Relaxed structures from a DFT study of the (11-23)[1-100] symmetric tilt grain boundary in hcp Os

They can include metastable forms and reference structures, such as a clean host or a free molecule. Learned potentials proposed many of the starting structures, and made any amorphous part.

One form of the boundary (Os48), relaxed in r2SCAN:
{"group": "P2_1", "cell": {"a": 4.742, "b": 24.422, "c": 6.413, "beta": 111.7}, "sites": [["Os", "2a", 0.0104, 0.5302, 0.4394], ["Os", "2a", 0.0316, 0.0104, 0.9819], ["Os", "2a", 0.0857, 0.7105, 0.2364], ["Os", "2a", 0.0859, 0.7316, 0.6465], ["Os", "2a", 0.098, 0.8295, 0.7742], ["Os", "2a", 0.126, 0.8107, 0.1948], ["Os", "2a", 0.1278, 0.4295, 0.3352], ["Os", "2a", 0.149, 0.1109, 0.8764], ["Os", "2a", 0.1691, 0.4489, 0.7572], ["Os", "2a", 0.1904, 0.0908, 0.3004], ["Os", "2a", 0.2305, 0.6306, 0.5414], ["Os", "2a", 0.2545, 0.9102, 0.0858], ["Os", "2a", 0.2681, 0.6543, 0.9586], ["Os", "2a", 0.2908, 0.3466, 0.6572], ["Os", "2a", 0.2929, 0.8874, 0.5045], ["Os", "2a", 0.309, 0.1897, 0.1936], ["Os", "2a", 0.327, 0.3663, 0.0757], ["Os", "2a", 0.3517, 0.176, 0.6201], ["Os", "2a", 0.3872, 0.551, 0.8615], ["Os", "2a", 0.4107, 0.9897, 0.4039], ["Os", "2a", 0.4322, 0.5716, 0.2803], ["Os", "2a", 0.4516, 0.2829, 0.3936], ["Os", "2a", 0.4559, 0.9693, 0.8243], ["Os", "2a", 0.4664, 0.2626, 0.9568]]}

One form of the boundary (Os48), relaxed in r2SCAN:
{"group": "P2_1", "cell": {"a": 4.742, "b": 24.422, "c": 6.413, "beta": 111.7}, "sites": [["Os", "2a", 0.0071, 0.4701, 0.0964], ["Os", "2a", 0.0501, 0.4907, 0.5185], ["Os", "2a", 0.0578, 0.7632, 0.1061], ["Os", "2a", 0.0683, 0.791, 0.6943], ["Os", "2a", 0.1097, 0.0711, 0.8], ["Os", "2a", 0.1157, 0.6701, 0.3067], ["Os", "2a", 0.1512, 0.6908, 0.7368], ["Os", "2a", 0.1516, 0.052, 0.2194], ["Os", "2a", 0.1691, 0.3906, 0.4146], ["Os", "2a", 0.2077, 0.4098, 0.8355], ["Os", "2a", 0.2112, 0.8677, 0.0041], ["Os", "2a", 0.251, 0.8467, 0.424], ["Os", "2a", 0.2681, 0.1564, 0.1198], ["Os", "2a", 0.2729, 0.5913, 0.6239], ["Os", "2a", 0.3092, 0.1347, 0.541], ["Os", "2a", 0.3113, 0.611, 0.0418], ["Os", "2a", 0.3241, 0.3098, 0.7262], ["Os", "2a", 0.3666, 0.327, 0.1575], ["Os", "2a", 0.3681, 0.9496, 0.3239], ["Os", "2a", 0.4115, 0.9293, 0.7425], ["Os", "2a", 0.4294, 0.5106, 0.9398], ["Os", "2a", 0.4392, 0.2119, 0.8531], ["Os", "2a", 0.4746, 0.5313, 0.3618], ["Os", "2a", 0.4909, 0.243, 0.4569]]}

One form of the boundary (Os48), relaxed in r2SCAN:
{"group": "P2_1/m", "cell": {"a": 4.742, "b": 24.516, "c": 6.413, "beta": 111.7}, "sites": [["Os", "2e", 0.454, 0.75, 0.231], ["Os", "2e", 0.486, 0.75, 0.6573], ["Os", "4f", 0.0206, 0.0096, 0.7114], ["Os", "4f", 0.0777, 0.1956, 0.4943], ["Os", "4f", 0.1243, 0.2022, 0.9246], ["Os", "4f", 0.1393, 0.5912, 0.6062], ["Os", "4f", 0.1815, 0.5709, 0.0291], ["Os", "4f", 0.2435, 0.1085, 0.81], ["Os", "4f", 0.287, 0.1341, 0.2432], ["Os", "4f", 0.3027, 0.6726, 0.9233], ["Os", "4f", 0.3414, 0.6529, 0.3447], ["Os", "4f", 0.3993, 0.0308, 0.1324], ["Os", "4f", 0.4449, 0.0504, 0.5522]]}

The cleaved cell (Os48), relaxed in r2SCAN:
48
Lattice="4.7424 0 0 2.3712 5.9589 0 0 0 37.4217" pbc="T T F"
Os 4.959 5.573 7.093
Os 3.348 2.043 7.534
Os 2.597 4.596 7.929
Os 0.953 1.14 8.356
Os 4.966 3.65 8.854
Os 3.398 0.177 9.413
Os 2.559 2.697 9.859
Os 3.368 5.217 10.363
Os 4.963 1.758 10.86
Os 5.734 4.254 11.37
Os 2.574 0.798 11.869
Os 3.376 3.307 12.341
Os 2.581 5.823 12.843
Os 0.993 2.385 13.358
Os 4.952 4.882 13.85
Os 3.376 1.412 14.339
Os 2.568 3.931 14.816
Os 1.011 0.475 15.29
Os 4.943 2.978 15.859
Os 5.746 5.488 16.365
Os 2.55 2.021 16.828
Os 3.379 4.579 17.264
Os 4.886 1.129 17.729
Os 5.9 3.589 18.42
Os 2.455 0.263 18.865
Os 3.607 3.905 19.68
Os 4.559 1.457 20.163
Os 6.086 4.84 20.685
Os 2.153 2.31 21.017
Os 3.72 5.761 21.538
Os 4.534 3.264 22.132
Os 3.727 0.776 22.601
Os 2.165 4.207 23.099
Os 1.364 1.713 23.564
Os 4.515 5.182 24.061
Os 3.738 2.661 24.582
Os 4.531 0.147 25.072
Os 6.1 3.593 25.555
Os 2.146 1.088 26.049
Os 3.747 4.549 26.56
Os 4.523 2.052 27.063
Os 6.085 5.497 27.556
Os 2.184 2.971 28.009
Os 1.379 0.487 28.566
Os 4.479 3.933 29.06
Os 3.749 1.43 29.496
Os 2.128 4.841 29.882
Os 1.371 2.41 30.329

The cleaved cell (Os48, net moment 0.4 μB), relaxed in r2SCAN:
48
Lattice="4.7424 0 0 2.3712 5.9589 0 0 0 37.4217" pbc="T T F"
Os 3.414 4.268 6.877
Os 5.023 0.734 7.315
Os 5.775 3.285 7.714
Os 5.05 5.792 8.137
Os 3.408 2.344 8.633
Os 2.603 4.827 9.197
Os 1.072 1.386 9.636
Os 5.004 3.904 10.14
Os 3.409 0.449 10.648
Os 2.637 2.951 11.154
Os 3.427 5.458 11.656
Os 4.995 2.008 12.121
Os 5.793 4.517 12.622
Os 2.637 1.073 13.138
Os 3.428 3.579 13.63
Os 0.252 0.124 14.127
Os 1.052 2.629 14.607
Os 5.012 5.142 15.112
Os 3.422 1.684 15.622
Os 2.621 4.195 16.086
Os 1.065 0.767 16.588
Os 4.996 3.247 17.067
Os 5.806 5.737 17.645
Os 2.627 2.288 18.173
Os 3.444 4.836 18.499
Os 4.949 1.437 19.009
Os 5.937 3.88 19.551
Os 2.409 0.317 20.264
Os 3.646 3.703 20.786
Os 4.691 1.258 21.468
Os 6.199 4.707 21.924
Os 2.277 2.121 22.333
Os 3.821 5.588 22.823
Os 4.635 3.103 23.326
Os 3.823 0.602 23.892
Os 2.265 4.054 24.365
Os 1.459 1.536 24.832
Os 4.619 5.002 25.342
Os 3.833 2.494 25.835
Os 6.998 5.949 26.345
Os 1.447 3.433 26.806
Os 2.255 0.928 27.325
Os 3.851 4.407 27.831
Os 4.631 1.898 28.324
Os 6.23 5.285 28.825
Os 2.288 2.804 29.24
Os 1.476 0.4 29.727
Os 3.756 1.108 30.545

The cleaved cell (Os48), relaxed in r2SCAN under constraints:
48
Lattice="4.7424 0 0 2.3712 5.9589 0 0 0 37.4217" pbc="T T F"
Os 4.949 5.821 7.096
Os 3.343 2.287 7.538
Os 2.592 4.84 7.938
Os 0.948 1.386 8.357
Os 4.961 3.897 8.854
Os 3.393 0.42 9.417
Os 2.553 2.941 9.862
Os 3.36 5.461 10.37
Os 4.954 2.004 10.865
Os 5.73 4.499 11.369
Os 2.572 1.04 11.872
Os 3.368 3.552 12.347
Os 0.199 0.109 12.857
Os 5.735 2.618 13.345
Os 4.949 5.133 13.852
Os 3.357 1.67 14.357
Os 2.562 4.169 14.824
Os 0.999 0.736 15.317
Os 4.933 3.226 15.797
Os 5.744 5.712 16.377
Os 2.569 2.264 16.906
Os 3.377 4.805 17.241
Os 4.896 1.409 17.747
Os 5.868 3.852 18.264
Os 2.314 0.257 19.02
Os 3.579 3.614 19.515
Os 4.606 1.161 20.195
Os 6.114 4.614 20.654
Os 2.192 2.043 21.072
Os 3.743 5.508 21.553
Os 4.55 3.006 22.067
Os 3.739 0.511 22.626
Os 2.183 3.962 23.096
Os 1.378 1.447 23.571
Os 4.535 4.912 24.068
Os 3.753 2.407 24.567
Os 6.921 5.851 25.072
Os 1.373 3.335 25.553
Os 2.165 0.831 26.049
Os 3.766 4.291 26.556
Os 4.539 1.792 27.065
Os 6.1 5.237 27.554
Os 2.204 2.712 28.003
Os 1.4 0.234 28.567
Os 4.494 3.677 29.059
Os 3.769 1.17 29.492
Os 2.147 4.586 29.879
Os 1.39 2.158 30.325

The cleaved cell (Os48, net moment 0.5 μB), relaxed in r2SCAN under constraints:
48
Lattice="4.7424 0 0 2.3712 5.9589 0 0 0 37.4217" pbc="T T F"
Os 3.354 4.266 6.88
Os 4.963 0.73 7.318
Os 5.715 3.28 7.717
Os 4.991 5.788 8.138
Os 3.347 2.34 8.636
Os 2.542 4.823 9.201
Os 1.012 1.38 9.64
Os 4.943 3.896 10.142
Os 3.348 0.441 10.65
Os 2.577 2.944 11.157
Os 3.366 5.45 11.658
Os 4.934 1.999 12.125
Os 5.732 4.508 12.625
Os 2.576 1.062 13.139
Os 3.366 3.567 13.632
Os 0.19 0.111 14.128
Os 5.735 2.618 14.611
Os 4.949 5.133 15.118
Os 3.357 1.67 15.622
Os 2.562 4.169 16.09
Os 0.999 0.736 16.583
Os 4.933 3.226 17.063
Os 5.744 5.712 17.642
Os 2.569 2.264 18.172
Os 3.377 4.805 18.507
Os 4.896 1.409 19.013
Os 5.868 3.852 19.53
Os 2.314 0.257 20.286
Os 3.579 3.614 20.781
Os 4.606 1.161 21.46
Os 6.114 4.614 21.92
Os 2.192 2.043 22.337
Os 3.743 5.508 22.818
Os 4.55 3.006 23.333
Os 3.739 0.511 23.891
Os 2.183 3.962 24.361
Os 1.378 1.447 24.836
Os 4.535 4.912 25.333
Os 3.753 2.407 25.832
Os 6.921 5.851 26.337
Os 1.364 3.339 26.804
Os 2.175 0.834 27.322
Os 3.77 4.313 27.826
Os 4.55 1.804 28.321
Os 6.15 5.192 28.82
Os 2.209 2.709 29.237
Os 1.396 0.306 29.724
Os 3.677 1.012 30.542
